Relaxed point defects in Sr2NbN3 (C2/c)

Each is one defect in a periodic cell, named by the atoms that it adds and removes. Nearby atoms may have rearranged, and its site needn't be the most stable one. Unless it was free, the lattice is the bulk crystal's, which may come from another functional.

Nb in place of one N atom (N35Nb13Sr24, charge +4), loosely relaxed in r2SCAN:
72
Lattice="-9.0343 -5.6187 0.0022 -9.0343 5.6187 0.0022 0.5517 0 -12.5537" pbc="T T T"
N -7.42 -4.625 -12.102
N -4.113 1.121 -12.071
N -10.12 0.827 -11.937
Sr -10.156 -4.236 -11.816
Sr -7.119 1.21 -11.648
Sr -12.735 1.187 -11.541
Sr -6.364 -2.384 -11.065
N -3.712 -1.816 -10.899
N -7.099 3.81 -10.87
Sr -13.499 -2.208 -10.759
Sr -9.968 3.261 -10.847
N -9.099 -2.027 -10.544
Nb -16.283 0.086 -10.491
Nb -4.01 0.058 -10.512
Nb -9.915 -0.184 -10.345
N -14.583 0.777 -9.686
N -5.737 0.249 -9.526
N -11.615 -0.207 -9.36
N -8.735 1.024 -9.341
N -2.697 0.957 -9.256
Nb -8.552 -2.94 -8.871
Nb -1.118 0.059 -8.527
Nb -7.326 -0.058 -8.428
Nb -13.33 -0.025 -8.377
Sr -4.118 -2.2 -8.077
N -7.067 -2.076 -8.06
Sr -7.393 3.281 -8.035
N -10.285 3.882 -7.918
N -13.805 -1.818 -7.821
Sr -11.265 -2.366 -7.668
N -9.315 -4.174 -7.44
Sr -4.58 1.214 -7.285
Sr -10.367 1.242 -7.208
Sr -15.806 1.102 -6.916
N -13.119 1.139 -6.862
N -7.101 0.901 -6.838
N -4.515 -1.047 -5.829
N -10.677 -0.988 -5.724
N -7.446 4.557 -5.688
Sr -7.086 -1.351 -5.307
Sr -10.118 4.315 -5.329
Sr -13.287 -1.336 -5.195
N -3.535 1.789 -5.015
N -9.929 1.868 -4.693
N -6.733 -3.851 -4.51
Sr -7.366 2.247 -4.435
Sr -13.168 2.299 -4.44
Sr -10.164 -3.257 -4.342
Nb -4.158 0.065 -4.332
Nb -10.281 0.031 -4.186
Nb -16.242 -0.065 -4.075
N -5.847 0.182 -3.254
N -2.892 -1.064 -3.245
N -8.856 -1.037 -3.209
N -8.929 5.538 -3.122
N -14.919 -1.12 -2.991
N -11.896 0.014 -3.02
Nb -7.504 0.026 -2.133
Nb -1.596 -0.007 -2.13
Nb -13.579 -0.007 -1.941
Sr -7.466 -3.34 -1.849
Sr -10.57 2.271 -1.849
Sr -4.561 2.308 -1.789
N -11.004 -3.754 -1.74
N -8.046 1.801 -1.609
N -13.988 1.808 -1.412
Sr -10.586 -1.27 -1.029
Sr -4.512 -1.286 -1.008
Sr -7.767 4.315 -0.927
N -7.188 -1.027 -0.584
N -10.497 4.593 -0.522
N -13.244 -1.064 -0.387

Nb in place of one N atom (N35Nb13Sr24, charge +6), loosely relaxed in r2SCAN:
72
Lattice="-9.0343 -5.6187 0.0022 -9.0343 5.6187 0.0022 0.5517 0 -12.5537" pbc="T T T"
N -4.024 1.069 -12.104
N -10.195 0.856 -11.966
Sr -10.411 -4.241 -11.903
Sr -7.047 1.237 -11.657
Sr -12.788 1.144 -11.53
N -8.021 -4.122 -11.11
Sr -6.15 -2.342 -11.089
N -6.964 3.819 -11.071
N -3.65 -1.889 -10.963
Sr -10.004 3.261 -10.947
Sr -13.372 -2.269 -10.782
Nb -3.938 -0.019 -10.553
N -9.994 -2.079 -10.265
Nb -16.261 -0.09 -10.304
Nb -10.018 -0.061 -10.324
N -5.625 0.264 -9.554
N -14.696 0.724 -9.5
Nb -8.631 -3.13 -9.415
N -8.615 0.965 -9.416
N -11.607 0.275 -9.264
N -2.526 0.709 -9.345
N -7.267 -2.079 -8.571
Nb -7.221 -0.062 -8.502
Nb -0.971 -0.093 -8.517
Nb -13.301 -0.012 -8.277
Sr -3.859 -2.27 -8.047
N -13.592 -1.885 -7.875
Sr -7.235 3.259 -7.878
N -10.278 3.817 -7.75
N -9.232 -4.116 -7.707
Sr -11.094 -2.336 -7.728
Sr -4.45 1.143 -7.299
Sr -10.182 1.238 -7.167
Sr -6.835 -4.234 -6.927
N -7.049 0.854 -6.858
N -13.223 1.073 -6.723
N -4.525 -1.096 -5.848
N -7.417 4.649 -5.756
N -10.574 -0.99 -5.733
Sr -13.245 -1.356 -5.205
Sr -7.142 -1.248 -5.244
Sr -10.102 4.257 -5.245
N -3.526 1.726 -4.986
N -9.812 1.841 -4.647
N -6.85 -3.749 -4.465
Sr -13.245 2.279 -4.421
Sr -7.289 2.286 -4.391
Sr -10.171 -3.258 -4.339
Nb -4.156 0.003 -4.333
Nb -10.288 0.042 -4.161
Nb -16.229 -0.015 -4.122
N -5.855 0.116 -3.252
N -2.892 -1.115 -3.215
N -14.902 -1.114 -3.062
N -8.898 -1.012 -3.135
N -8.897 5.49 -3.137
N -11.94 0.119 -3.02
Nb -1.566 -0.017 -2.154
Nb -7.506 0.041 -2.108
Sr -7.625 -3.259 -1.933
Nb -13.639 0.003 -1.941
Sr -10.505 2.283 -1.879
Sr -4.553 2.278 -1.852
N -10.948 -3.752 -1.81
N -7.979 1.842 -1.624
N -14.273 1.725 -1.288
Sr -4.554 -1.359 -1.071
Sr -10.654 -1.25 -1.025
Sr -7.691 4.259 -1.025
N -7.222 -0.992 -0.538
N -10.375 4.647 -0.52
N -13.27 -1.098 -0.428

Nb in place of one N atom (N35Nb13Sr24, charge +8), loosely relaxed in r2SCAN:
72
Lattice="-9.0343 -5.6187 0.0022 -9.0343 5.6187 0.0022 0.5517 0 -12.5537" pbc="T T T"
N -15.682 0.928 -12.211
N -10.024 0.818 -11.985
N -4.04 1.121 -11.96
Sr -10.478 -4.248 -11.865
Sr -12.787 1.242 -11.721
Sr -7.159 1.243 -11.697
Sr -6.295 -2.269 -11.109
N -6.902 3.785 -10.862
Sr -13.379 -2.201 -10.846
N -3.692 -1.794 -10.838
Sr -10.027 3.368 -10.805
Nb -16.217 0.029 -10.697
Nb -4.103 0.034 -10.41
Nb -10.005 -0.034 -10.344
N -9.071 -5.03 -9.925
N -8.766 -1.67 -9.573
N -11.801 -0.035 -9.541
N -5.916 -0.013 -9.526
N -8.851 1.228 -9.358
N -15.382 1.272 -9.156
Nb -8.242 -3.504 -8.971
N -2.949 0.883 -8.958
Nb -7.596 -0.047 -8.555
Nb -13.516 0.136 -8.475
Nb -1.269 0.163 -8.341
Sr -3.921 -2.116 -8.005
Sr -7.464 3.376 -8.013
N -13.832 -1.641 -7.926
N -10.282 3.967 -7.884
Sr -11.166 -2.2 -7.84
N -9.174 -4.002 -7.394
Sr -10.408 1.3 -7.161
Sr -4.807 1.251 -7.231
N -7.318 0.733 -6.888
N -13.089 1.114 -6.932
Sr -15.686 1.115 -6.597
N -4.574 -1.079 -5.827
N -10.554 -0.986 -5.835
N -7.376 4.549 -5.644
Sr -13.207 -1.329 -5.26
Sr -7.063 -1.346 -5.17
Sr -10.037 4.278 -5.199
N -3.549 1.774 -5.068
N -9.958 1.871 -4.67
Sr -10.181 -3.26 -4.381
Nb -4.112 0.049 -4.353
Sr -7.363 2.22 -4.389
N -6.664 -3.889 -4.311
Sr -13.078 2.321 -4.284
Nb -10.21 0 -4.248
Nb -16.162 -0.133 -3.975
N -8.783 -1.021 -3.237
N -2.814 -1.024 -3.232
N -5.78 0.163 -3.247
N -11.824 -0.163 -3.122
N -8.842 5.409 -3.051
N -14.835 -1.209 -2.963
Nb -7.445 0.022 -2.137
Nb -1.501 -0.007 -2.096
Nb -13.446 -0.065 -2.002
Sr -7.295 -3.339 -1.859
Sr -10.54 2.262 -1.853
Sr -4.498 2.297 -1.862
N -10.911 -3.76 -1.767
N -13.638 1.831 -1.576
N -7.999 1.784 -1.636
Sr -10.482 -1.295 -1.15
Sr -4.439 -1.219 -1.022
Sr -7.628 4.206 -1.008
N -7.151 -1.008 -0.566
N -13.058 -1.082 -0.428
N -10.4 4.681 -0.415

Nb in place of one N atom (N35Nb13Sr24, charge -2, atomic moments summing to 1.2 μB), loosely relaxed in r2SCAN:
72
Lattice="-9.0343 -5.6187 0.0022 -9.0343 5.6187 0.0022 0.5517 0 -12.5537" pbc="T T T"
N -7.276 -4.621 -12.14
N -4.098 1.106 -12.1
N -10.111 0.971 -12.016
Sr -6.905 1.268 -11.637
Sr -9.878 -4.344 -11.543
Sr -12.672 1.237 -11.536
Sr -6.173 -2.344 -11.005
N -3.545 -1.839 -10.992
N -6.525 3.801 -11.032
Sr -13.023 -2.253 -10.75
N -9.807 -1.969 -10.76
Sr -9.93 3.348 -10.704
Nb -15.972 0.009 -10.548
Nb -3.886 0.043 -10.517
Nb -9.874 0.032 -10.304
N -5.585 0.051 -9.571
N -14.518 0.998 -9.572
N -8.627 1.453 -9.463
N -8.586 5.584 -9.397
N -11.594 0.145 -9.287
Nb -8.494 -2.123 -9.161
N -2.668 0.991 -9.225
Nb -7.37 0.149 -8.591
Nb -13.296 0.039 -8.305
Nb -1.212 -0.015 -8.255
Sr -4.113 -2.277 -8.082
Sr -7.316 3.339 -8.138
N -13.64 -1.836 -7.866
Sr -11.012 -2.387 -7.793
N -10.626 3.766 -7.794
Sr -4.571 1.216 -7.301
Sr -7.278 -4.455 -7.204
Sr -10.227 1.195 -7.193
N -7.141 0.939 -6.78
N -13.159 1.089 -6.717
N -9.933 -4.68 -6.644
N -4.508 -1.042 -5.817
N -7.439 4.526 -5.742
N -10.709 -1.043 -5.648
Sr -7.176 -1.278 -5.45
Sr -13.272 -1.285 -5.26
Sr -10.159 4.285 -5.277
N -3.788 1.854 -4.789
N -6.811 -3.812 -4.645
N -9.834 1.807 -4.647
Sr -7.29 2.216 -4.529
Sr -13.308 2.298 -4.475
Sr -10.233 -3.34 -4.446
Nb -4.202 0.038 -4.279
Nb -16.251 -0.022 -4.181
Nb -10.273 -0.007 -4.136
N -8.879 -1.104 -3.151
N -2.865 -0.998 -3.167
N -5.865 0.058 -3.209
N -14.899 -1.026 -3.066
N -8.885 5.587 -3.112
N -11.905 0.057 -3.021
Nb -7.522 -0.001 -2.124
Nb -13.569 0.039 -1.974
Nb -1.517 0.01 -2.043
Sr -7.518 -3.334 -1.825
Sr -4.448 2.31 -1.791
Sr -10.503 2.253 -1.749
N -10.94 -3.772 -1.584
N -7.974 1.81 -1.617
N -13.982 1.866 -1.49
Sr -4.523 -1.268 -1.005
Sr -7.625 4.298 -0.972
Sr -10.603 -1.285 -0.793
N -7.154 -1.036 -0.588
N -10.312 4.552 -0.493
N -13.246 -1.03 -0.435

Nb in place of one N atom (N35Nb13Sr24, charge -4), loosely relaxed in r2SCAN:
72
Lattice="-9.0343 -5.6187 0.0022 -9.0343 5.6187 0.0022 0.5517 0 -12.5537" pbc="T T T"
N -7.26 -4.629 -12.143
N -4.108 1.097 -12.116
N -10.103 0.996 -12.027
Sr -6.904 1.268 -11.641
Sr -9.841 -4.333 -11.514
Sr -12.668 1.236 -11.526
Sr -6.162 -2.353 -11.008
N -3.542 -1.844 -11.011
N -6.49 3.799 -11.032
Sr -12.976 -2.263 -10.756
N -9.92 -1.96 -10.775
Sr -9.931 3.348 -10.702
Nb -15.957 0.001 -10.542
Nb -3.884 0.036 -10.527
Nb -9.888 0.04 -10.289
N -5.58 0.04 -9.59
N -14.538 1.024 -9.561
N -8.636 1.482 -9.455
N -8.58 5.532 -9.389
N -11.622 0.171 -9.284
Nb -8.519 -2.051 -9.195
N -2.663 0.98 -9.238
Nb -7.386 0.127 -8.612
Nb -13.314 0.03 -8.291
Nb -1.216 -0.037 -8.256
Sr -4.138 -2.284 -8.083
Sr -7.304 3.331 -8.129
N -13.607 -1.859 -7.862
Sr -10.986 -2.386 -7.799
N -10.65 3.748 -7.794
Sr -4.581 1.201 -7.299
Sr -7.304 -4.424 -7.232
Sr -10.235 1.194 -7.192
N -7.129 0.954 -6.777
N -13.148 1.083 -6.708
N -9.955 -4.698 -6.645
N -4.474 -1.047 -5.816
N -7.452 4.511 -5.745
N -10.733 -1.046 -5.635
Sr -7.143 -1.263 -5.455
Sr -10.154 4.291 -5.26
Sr -13.265 -1.288 -5.248
N -3.792 1.863 -4.762
N -9.835 1.808 -4.651
N -6.817 -3.808 -4.645
Sr -7.289 2.209 -4.553
Sr -10.192 -3.341 -4.463
Sr -13.314 2.29 -4.482
Nb -4.191 0.034 -4.274
Nb -16.246 -0.026 -4.188
Nb -10.277 -0.007 -4.13
N -8.876 -1.131 -3.175
N -5.858 0.021 -3.194
N -14.887 -1.031 -3.063
N -2.853 -0.999 -3.149
N -8.882 5.596 -3.107
N -11.906 0.081 -3.011
Nb -7.535 -0.001 -2.132
Nb -13.573 0.044 -1.968
Nb -1.507 0.018 -2.02
Sr -7.537 -3.339 -1.835
Sr -4.442 2.312 -1.793
Sr -10.496 2.259 -1.738
N -10.927 -3.757 -1.574
N -7.951 1.829 -1.635
N -14.003 1.872 -1.488
Sr -4.556 -1.256 -1.026
Sr -7.618 4.307 -0.98
Sr -10.605 -1.27 -0.765
N -7.192 -1.04 -0.586
N -10.277 4.548 -0.476
N -13.248 -1.031 -0.431

Nb in place of one N atom (N35Nb13Sr24, charge +3, atomic moments summing to 0.6 μB), loosely relaxed in r2SCAN:
72
Lattice="-9.0343 -5.6187 0.0022 -9.0343 5.6187 0.0022 0.5517 0 -12.5537" pbc="T T T"
N -7.397 -4.631 -12.117
N -4.103 1.122 -12.053
N -10.131 0.8 -11.943
Sr -10.123 -4.263 -11.777
Sr -7.096 1.209 -11.639
Sr -12.723 1.181 -11.529
Sr -6.36 -2.374 -11.067
N -3.72 -1.831 -10.892
N -7.076 3.798 -10.875
Sr -9.947 3.245 -10.826
Sr -13.479 -2.22 -10.741
N -9.123 -2.039 -10.636
Nb -16.262 0.078 -10.504
Nb -3.988 0.051 -10.491
Nb -9.895 -0.197 -10.334
N -14.577 0.787 -9.678
N -5.736 0.236 -9.542
N -11.612 -0.207 -9.351
N -8.707 1.071 -9.388
N -2.777 0.967 -9.14
Nb -8.521 -2.893 -8.879
Nb -1.119 0.072 -8.585
Nb -13.324 -0.017 -8.37
Nb -7.346 -0.041 -8.43
Sr -4.13 -2.187 -8.079
N -7.002 -2.071 -8.084
Sr -7.415 3.287 -8.06
N -10.257 3.899 -7.93
N -13.816 -1.807 -7.81
Sr -11.252 -2.361 -7.683
N -9.298 -4.084 -7.497
Sr -4.617 1.227 -7.275
Sr -10.34 1.227 -7.211
Sr -15.825 1.092 -6.941
N -13.116 1.149 -6.856
N -7.154 0.91 -6.821
N -4.521 -1.045 -5.823
N -10.711 -0.997 -5.693
N -7.465 4.556 -5.692
Sr -10.129 4.317 -5.353
Sr -7.092 -1.358 -5.332
Sr -13.29 -1.333 -5.194
N -3.546 1.795 -4.997
N -9.946 1.868 -4.692
N -6.728 -3.852 -4.524
Sr -13.162 2.297 -4.451
Sr -7.383 2.246 -4.444
Sr -10.177 -3.253 -4.329
Nb -4.163 0.065 -4.326
Nb -10.29 0.028 -4.173
Nb -16.246 -0.061 -4.085
N -5.853 0.183 -3.256
N -2.898 -1.066 -3.243
N -8.857 -1.048 -3.209
N -8.931 5.556 -3.131
N -14.924 -1.114 -2.997
N -11.899 0.009 -3.003
Nb -7.506 0.02 -2.136
Nb -1.594 -0.015 -2.129
Nb -13.585 -0.009 -1.936
Sr -7.464 -3.346 -1.844
Sr -10.58 2.253 -1.822
Sr -4.554 2.301 -1.769
N -11.011 -3.767 -1.726
N -8.053 1.793 -1.613
N -13.983 1.811 -1.413
Sr -10.581 -1.292 -0.98
Sr -4.507 -1.285 -0.99
Sr -7.766 4.303 -0.931
N -7.171 -1.034 -0.594
N -10.475 4.562 -0.544
N -13.268 -1.071 -0.385

Nb in place of one N atom (N35Nb13Sr24, charge +1, atomic moments summing to 0.9 μB), loosely relaxed in r2SCAN:
72
Lattice="-9.0343 -5.6187 0.0022 -9.0343 5.6187 0.0022 0.5517 0 -12.5537" pbc="T T T"
N -7.239 -4.601 -12.202
N -10.035 0.922 -11.998
N -4.069 1.152 -11.999
Sr -10.162 -4.472 -11.733
Sr -6.975 1.24 -11.607
Sr -12.632 1.261 -11.547
Sr -6.127 -2.334 -11.074
N -3.488 -1.787 -10.934
N -6.871 3.837 -10.868
N -9.953 -2.086 -10.768
Sr -13.159 -2.205 -10.725
Sr -9.843 3.289 -10.715
Nb -16.039 0.136 -10.555
Nb -3.949 0.038 -10.445
Nb -9.888 -0.045 -10.333
N -14.484 1.015 -9.635
Nb -8.701 -2.687 -9.462
N -5.702 -0.065 -9.53
N -8.596 -4.923 -9.425
N -8.599 1.209 -9.418
N -11.557 0.127 -9.28
N -2.792 0.923 -9.079
Nb -7.426 -0.154 -8.537
Nb -13.288 0.077 -8.327
Nb -1.13 0.154 -8.253
Sr -3.9 -2.211 -8.07
Sr -7.363 3.251 -8.117
N -13.678 -1.782 -7.891
N -10.264 3.854 -7.913
Sr -11.079 -2.327 -7.72
Sr -4.663 1.218 -7.277
Sr -10.183 1.202 -7.181
Sr -7.114 -4.403 -7.078
N -7.225 0.786 -6.849
N -13.14 1.149 -6.76
N -9.853 -4.54 -6.637
N -4.508 -1.031 -5.854
N -10.682 -1.014 -5.652
N -7.354 4.548 -5.746
Sr -7.144 -1.315 -5.295
Sr -10.061 4.323 -5.314
Sr -13.293 -1.258 -5.249
N -3.815 1.865 -4.848
N -6.728 -3.81 -4.597
N -9.83 1.827 -4.641
Sr -7.285 2.229 -4.471
Sr -13.205 2.32 -4.453
Sr -10.297 -3.309 -4.393
Nb -4.187 0.045 -4.314
Nb -16.208 -0.021 -4.152
Nb -10.26 0.01 -4.129
N -2.841 -1.032 -3.255
N -5.857 0.045 -3.238
N -8.869 -1.075 -3.121
N -8.866 5.578 -3.138
N -14.896 -1.031 -3.021
N -11.88 0.034 -2.988
Nb -7.488 0.008 -2.102
Nb -1.526 -0.024 -2.125
Sr -7.446 -3.313 -1.859
Nb -13.56 0.049 -1.948
Sr -10.47 2.237 -1.778
Sr -4.555 2.319 -1.783
N -11.035 -3.824 -1.662
N -7.91 1.827 -1.604
N -13.925 1.884 -1.449
Sr -4.448 -1.246 -1.011
Sr -10.632 -1.332 -0.87
Sr -7.662 4.318 -0.947
N -7.088 -1.012 -0.568
N -10.378 4.542 -0.539
N -13.27 -1.013 -0.395

Nb in place of one N atom (N35Nb13Sr24, charge +5, atomic moments summing to 0.6 μB), loosely relaxed in r2SCAN:
72
Lattice="-9.0343 -5.6187 0.0022 -9.0343 5.6187 0.0022 0.5517 0 -12.5537" pbc="T T T"
N -3.977 1.111 -12.068
N -10.157 0.84 -11.986
Sr -10.369 -4.299 -11.868
Sr -12.714 1.189 -11.557
Sr -7.068 1.213 -11.644
N -8.003 -4.067 -11.057
Sr -6.105 -2.352 -11.054
N -7.026 3.767 -11.03
N -3.608 -1.842 -10.925
Sr -9.909 3.271 -10.909
Sr -13.394 -2.243 -10.776
Nb -3.934 0.021 -10.505
N -10.026 -2.084 -10.276
Nb -16.18 -0.073 -10.337
Nb -10.018 -0.082 -10.332
N -14.525 0.744 -9.723
N -5.662 0.28 -9.579
Nb -8.62 -3.107 -9.413
N -8.62 0.929 -9.414
N -11.579 0.278 -9.247
N -2.715 0.746 -9.107
N -7.214 -2.084 -8.551
Nb -7.223 -0.082 -8.494
Nb -1.062 -0.073 -8.491
Nb -13.308 0.021 -8.321
Sr -3.85 -2.242 -8.051
N -13.633 -1.842 -7.904
Sr -7.333 3.27 -7.917
N -9.239 -4.066 -7.771
Sr -11.136 -2.351 -7.774
N -10.217 3.769 -7.796
Sr -4.527 1.19 -7.269
Sr -10.172 1.213 -7.183
Sr -6.873 -4.298 -6.958
N -7.084 0.839 -6.84
N -13.266 1.112 -6.759
N -4.52 -1.082 -5.839
N -10.597 -1.007 -5.733
N -7.438 4.618 -5.737
Sr -7.136 -1.275 -5.264
Sr -10.104 4.238 -5.272
Sr -13.257 -1.328 -5.232
N -3.576 1.758 -4.943
N -9.823 1.827 -4.647
N -6.853 -3.765 -4.489
Sr -13.26 2.283 -4.438
Sr -7.294 2.267 -4.403
Sr -10.201 -3.261 -4.342
Nb -4.161 0.006 -4.319
Nb -10.287 0.023 -4.165
Nb -16.235 -0.028 -4.119
N -2.889 -1.115 -3.214
N -5.858 0.096 -3.244
N -14.904 -1.115 -3.058
N -8.897 -1.037 -3.136
N -8.897 5.493 -3.136
N -11.936 0.095 -3.03
Nb -1.559 -0.027 -2.153
Nb -7.506 0.023 -2.107
Nb -13.633 0.007 -1.953
Sr -7.593 -3.262 -1.93
Sr -10.5 2.266 -1.869
N -10.942 -3.765 -1.784
Sr -4.536 2.282 -1.834
N -7.971 1.828 -1.626
N -14.217 1.758 -1.328
Sr -10.658 -1.274 -1.009
Sr -4.537 -1.326 -1.044
Sr -7.69 4.239 -1.001
N -7.197 -1.006 -0.539
N -10.355 4.618 -0.536
N -13.274 -1.082 -0.435

Nb in place of one N atom (N35Nb13Sr24, charge +7, atomic moments summing to 0.5 μB), loosely relaxed in r2SCAN:
72
Lattice="-9.0343 -5.6187 0.0022 -9.0343 5.6187 0.0022 0.5517 0 -12.5537" pbc="T T T"
N -15.728 0.936 -12.217
N -10.019 0.837 -11.976
N -4.032 1.121 -11.968
Sr -10.435 -4.237 -11.826
Sr -12.789 1.239 -11.708
Sr -7.172 1.234 -11.665
Sr -6.303 -2.284 -11.112
N -3.689 -1.796 -10.853
N -6.894 3.775 -10.856
Sr -13.373 -2.207 -10.833
Sr -10.017 3.357 -10.802
Nb -16.194 0.035 -10.67
Nb -4.101 0.031 -10.42
Nb -10.005 -0.05 -10.336
N -9.019 -5.047 -9.908
N -8.875 -1.761 -9.734
N -11.811 -0.03 -9.523
N -5.913 -0.03 -9.519
N -8.85 1.159 -9.32
N -15.312 1.233 -9.185
N -2.93 0.894 -8.998
Nb -8.225 -3.434 -8.933
Nb -7.56 -0.148 -8.497
Nb -13.521 0.123 -8.457
Nb -1.247 0.166 -8.374
Sr -3.98 -2.126 -8.012
Sr -7.465 3.319 -8.042
Sr -11.18 -2.197 -7.853
N -13.827 -1.668 -7.913
N -10.285 3.971 -7.885
N -9.229 -3.971 -7.405
Sr -10.427 1.309 -7.178
Sr -4.78 1.253 -7.241
N -7.268 0.754 -6.894
N -13.105 1.109 -6.907
Sr -15.72 1.127 -6.622
N -4.542 -1.064 -5.82
N -10.551 -0.975 -5.839
N -7.392 4.551 -5.646
Sr -13.215 -1.316 -5.267
Sr -7.055 -1.343 -5.2
Sr -10.045 4.289 -5.211
N -3.555 1.796 -5.05
N -9.958 1.88 -4.671
Sr -10.189 -3.242 -4.373
Sr -7.356 2.225 -4.397
N -6.647 -3.89 -4.324
Nb -10.21 0.008 -4.251
Nb -4.11 0.065 -4.344
Sr -13.074 2.328 -4.299
Nb -16.165 -0.129 -3.983
N -8.78 -1.012 -3.241
N -2.81 -1.006 -3.229
N -5.781 0.173 -3.244
N -11.823 -0.168 -3.121
N -14.84 -1.203 -2.965
N -8.84 5.432 -3.046
Nb -7.444 0.029 -2.134
Nb -1.501 0.007 -2.086
Nb -13.45 -0.056 -2.004
Sr -7.295 -3.336 -1.863
Sr -4.495 2.304 -1.85
Sr -10.546 2.268 -1.838
N -10.913 -3.744 -1.747
N -13.639 1.839 -1.577
N -8.006 1.787 -1.625
Sr -10.481 -1.278 -1.128
Sr -4.429 -1.216 -1.017
Sr -7.631 4.216 -0.996
N -7.148 -1.01 -0.569
N -13.076 -1.07 -0.427
N -10.422 4.671 -0.424

Nb in place of one N atom (N35Nb13Sr24, charge -1, atomic moments summing to 2.1 μB), loosely relaxed in r2SCAN:
72
Lattice="-9.0343 -5.6187 0.0022 -9.0343 5.6187 0.0022 0.5517 0 -12.5537" pbc="T T T"
N -7.282 -4.599 -12.132
N -4.097 1.105 -12.082
N -10.094 0.97 -12.016
Sr -9.925 -4.369 -11.573
Sr -6.915 1.285 -11.631
Sr -12.676 1.239 -11.541
Sr -6.171 -2.328 -11.024
N -3.548 -1.824 -10.966
N -6.551 3.815 -11.01
Sr -13.007 -2.246 -10.751
N -9.889 -1.991 -10.78
Sr -9.922 3.34 -10.692
Nb -15.979 0.031 -10.543
Nb -3.909 0.043 -10.503
Nb -9.88 0.012 -10.335
N -5.622 0.065 -9.555
N -14.506 0.998 -9.569
N -8.62 1.408 -9.454
N -17.619 0.021 -9.382
Nb -8.489 -2.255 -9.255
N -11.572 0.147 -9.287
N -2.683 0.982 -9.219
Nb -7.385 0.099 -8.575
Nb -13.279 0.039 -8.308
Nb -1.208 0.006 -8.245
Sr -4.094 -2.274 -8.071
Sr -7.316 3.331 -8.144
N -13.619 -1.83 -7.87
Sr -10.976 -2.361 -7.785
N -10.597 3.776 -7.803
Sr -4.567 1.219 -7.289
Sr -7.25 -4.455 -7.183
Sr -10.227 1.222 -7.195
N -7.15 0.919 -6.803
N -13.142 1.091 -6.724
N -9.941 -4.666 -6.632
N -4.522 -1.042 -5.82
N -10.687 -1.046 -5.658
N -7.423 4.527 -5.746
Sr -7.18 -1.292 -5.415
Sr -13.272 -1.28 -5.256
Sr -10.147 4.289 -5.275
N -3.802 1.855 -4.797
N -6.799 -3.811 -4.639
N -9.824 1.808 -4.649
Sr -7.284 2.223 -4.517
Sr -13.293 2.301 -4.472
Sr -10.258 -3.342 -4.425
Nb -4.205 0.036 -4.283
Nb -16.247 -0.021 -4.178
Nb -10.269 -0.004 -4.142
N -2.864 -1.001 -3.178
N -5.867 0.051 -3.211
N -8.879 -1.09 -3.143
N -14.9 -1.02 -3.061
N -8.882 5.584 -3.112
N -11.902 0.06 -3.026
Nb -7.518 0.004 -2.115
Nb -1.52 0.001 -2.053
Nb -13.568 0.048 -1.975
Sr -7.509 -3.33 -1.83
Sr -10.488 2.253 -1.759
Sr -4.477 2.311 -1.792
N -10.964 -3.784 -1.603
N -7.956 1.82 -1.617
N -13.978 1.871 -1.471
Sr -4.507 -1.26 -1.01
Sr -7.624 4.31 -0.966
Sr -10.617 -1.301 -0.823
N -7.147 -1.031 -0.578
N -10.326 4.55 -0.493
N -13.249 -1.022 -0.438

Nb in place of one Sr atom (N36Nb13Sr23, charge +3), loosely relaxed in r2SCAN:
72
Lattice="-9.0343 -5.6187 0.0022 -9.0343 5.6187 0.0022 0.5517 0 -12.5537" pbc="T T T"
N -10.218 1.003 -12.118
N -4.102 1.063 -12.005
N -6.915 -4.477 -11.868
Sr -10.181 -4.339 -11.66
Sr -13.135 1.317 -11.734
Sr -7.009 1.324 -11.527
N -9.848 -1.871 -10.901
N -3.596 -1.829 -10.935
Sr -10.098 3.308 -10.86
Sr -7.189 -2.195 -10.763
N -6.54 3.83 -10.81
Sr -13.013 -2.212 -10.744
Nb -10.207 -0.014 -10.517
Nb -4.038 -0.025 -10.45
Nb -16.181 -0.031 -10.372
N -0.012 -0.192 -9.932
N -12.005 0.167 -9.616
N -5.778 -0.017 -9.433
N -8.774 0.781 -9.33
N -2.747 0.941 -9.189
N -15.362 0.721 -8.618
Nb -1.194 -0.022 -8.416
Nb -7.354 -0.113 -8.29
Nb -13.436 0.003 -8.211
Sr -10.471 -2.26 -8.076
Sr -4.12 -2.257 -8.014
Sr -7.14 3.398 -8.001
N -7.576 -2.106 -7.765
N -10.63 3.846 -7.794
N -13.536 -1.85 -7.747
Nb -7.509 -3.976 -7.186
Sr -4.44 1.24 -7.219
Sr -10.311 1.314 -7.21
N -9.425 -4.425 -7.027
N -7.044 0.977 -6.794
N -12.84 1.014 -6.739
N -4.466 -1.067 -5.754
N -10.355 -1.027 -5.791
N -7.59 4.446 -5.751
N -6.844 -3.79 -5.327
Sr -12.985 -1.379 -5.272
Sr -10.122 4.291 -5.294
Sr -7.048 -1.235 -5.213
N -3.55 1.744 -4.815
N -9.774 1.861 -4.649
Sr -10.106 -3.315 -4.48
Sr -13.153 2.259 -4.506
Nb -16.203 0.027 -4.401
Sr -7.236 2.277 -4.407
Nb -10.142 0.018 -4.211
Nb -4.094 -0.003 -4.213
N -14.849 -0.987 -3.332
N -8.755 -5.452 -3.237
N -2.744 -1.072 -3.161
N -8.773 -1 -3.118
N -11.822 -0.043 -3.141
N -5.752 0.078 -3.077
Nb -13.553 0.017 -2.158
Nb -1.401 0.026 -2.117
Nb -7.446 0.05 -2.002
N -14.06 1.848 -1.79
Sr -10.412 2.296 -1.836
Sr -4.472 2.253 -1.77
N -10.919 -3.789 -1.634
Sr -7.558 -3.325 -1.633
N -7.847 1.886 -1.55
Sr -10.628 -1.273 -0.994
Sr -4.527 -1.296 -0.977
Sr -7.451 4.375 -0.922
N -13.434 -1.01 -0.556
N -10.147 4.605 -0.555
N -7.241 -0.999 -0.422
